Relaxed crystal structures

KSnH3 (R3m), relaxed in r2SCAN+rVV10:
{"group": "R3m", "cell": {"a": 5.073, "c": 14.14}, "sites": [["K", "3a", 0, 0, 0], ["Sn", "3a", 0, 0, 0.4984], ["H", "9b", -0.1665, 0.1665, 0.57]]}

SnHPO3 (R3), relaxed in r2SCAN+rVV10:
{"group": "R3", "cell": {"a": 5.153, "c": 12.39}, "sites": [["Sn", "3a", 0, 0, 0.442], ["P", "3a", 0, 0, 0.9745], ["H", "3a", 0, 0, 0.8607], ["O", "9b", 0.26, 0.3043, 0.0082]]}

KSn(OH)3 (R3), relaxed in r2SCAN+rVV10:
{"group": "R3", "cell": {"a": 7.065, "c": 9.616}, "sites": [["K", "3a", 0, 0, 0], ["Sn", "3a", 0, 0, 0.6384], ["O", "9b", 0.2084, -0.0488, 0.7644], ["H", "9b", 0.3551, 0.075, 0.7595]]}

CsSn(OH)3 (R3), relaxed in r2SCAN+rVV10:
{"group": "R3", "cell": {"a": 5.678, "c": 17.704}, "sites": [["Cs", "3a", 0, 0, 0], ["Sn", "3a", 0, 0, 0.7936], ["O", "9b", 0.3395, 0.1999, 0.8602], ["H", "9b", 0.4662, 0.1307, 0.8566]]}

SnH2B2O5 (Cm), relaxed in r2SCAN+rVV10:
{"group": "Cm", "cell": {"a": 4.535, "b": 7.855, "c": 5.256, "beta": 92.1}, "sites": [["Sn", "2a", 0, 0, 0], ["H", "4b", 0.1627, 0.274, 0.331], ["B", "4b", 0.4755, 0.1674, 0.6497], ["O", "2a", 0.3683, 0, 0.7403], ["O", "4b", 0.2757, 0.2997, 0.7603], ["O", "4b", 0.4712, 0.1764, 0.3761]]}

Cs2SnSiH6 (R3m), relaxed in r2SCAN+rVV10:
{"group": "R3m", "cell": {"a": 6.637, "c": 15.817}, "sites": [["Cs", "3a", 0, 0, 0], ["Cs", "3a", 0, 0, 0.5051], ["Sn", "3a", 0, 0, 0.2469], ["Si", "3a", 0, 0, 0.7478], ["H", "9b", 0.1285, -0.1285, 0.3124], ["H", "9b", 0.1129, -0.1129, 0.8012]]}

Sn2(PO4)(OH) (P1), relaxed in r2SCAN+rVV10:
{"group": "P1", "cell": {"a": 5.387, "b": 4.908, "c": 5.279, "alpha": 85.64, "beta": 102.15, "gamma": 89.38}, "sites": [["P", "1a", 0, 0, 0], ["O", "1a", 0.2508, -0.0669, 0.2003], ["O", "1a", 0.7686, 0.9026, 0.1097], ["O", "1a", 0.971, 0.3111, 0.9372], ["O", "1a", 0.0056, 0.8674, 0.7455], ["Sn", "1a", 0.5652, 0.191, 0.2895], ["Sn", "1a", 0.1286, 0.4975, 0.6356], ["O", "1a", 0.4597, 0.4546, -0.057], ["H", "1a", 0.576, 0.6069, -0.0364]]}

CsSnH3 (Cm), relaxed in r2SCAN+rVV10:
{"group": "Cm", "cell": {"a": 8.761, "b": 6.068, "c": 5.078, "beta": 115.09}, "sites": [["Cs", "2a", 0, 0, 0], ["Sn", "2a", 0.4943, 0, 0.5144], ["H", "2a", 0.5489, 0, 0.899], ["H", "4b", 0.6477, 0.2131, 0.5698]]}

Sn(OH)2 (Fdd2), relaxed in r2SCAN+rVV10:
{"group": "Fdd2", "cell": {"a": 11.077, "b": 8.759, "c": 4.892}, "sites": [["Sn", "8a", 0, 0, 0], ["O", "16b", -0.0529, 0.1571, 0.6988], ["H", "16b", -0.0292, 0.1297, 0.514]]}

PbSn(OH)4 (C2), relaxed in r2SCAN+rVV10:
{"group": "C2", "cell": {"a": 8.82, "b": 4.881, "c": 7.207, "beta": 128.13}, "sites": [["Sn", "2a", 0, 0, 0], ["Pb", "2b", 0, 0.7712, 0.5], ["O", "4c", 0.121, 0.7052, 0.9156], ["H", "4c", 0.1082, 0.5176, 0.949], ["O", "4c", 0.2694, 0.9572, 0.3981], ["H", "4c", 0.3076, 0.7762, 0.4686]]}
